Relaxed structures: AuGa with Pd on 3 of 12 Au sites

The cell and atoms relaxed within their starting symmetry. The learned potential PET-MAD chose the sites of any additives.

The crystal (Au3Ga4Pd), relaxed in r2SCAN:
{"group": "Pm", "cell": {"a": 5.968, "b": 3.564, "c": 6.432, "beta": 90.38}, "sites": [["Au", "1a", 0.4944, 0, 0.6872], ["Au", "1a", 0.9964, 0, 0.8086], ["Au", "1b", 0.0097, 0.5, 0.1894], ["Ga", "1a", 0.3284, 0, 0.0805], ["Ga", "1a", 0.8084, 0, 0.4195], ["Ga", "1b", 0.1836, 0.5, 0.5672], ["Ga", "1b", 0.6738, 0.5, 0.9362], ["Pd", "1b", 0.5053, 0.5, 0.3115]]}
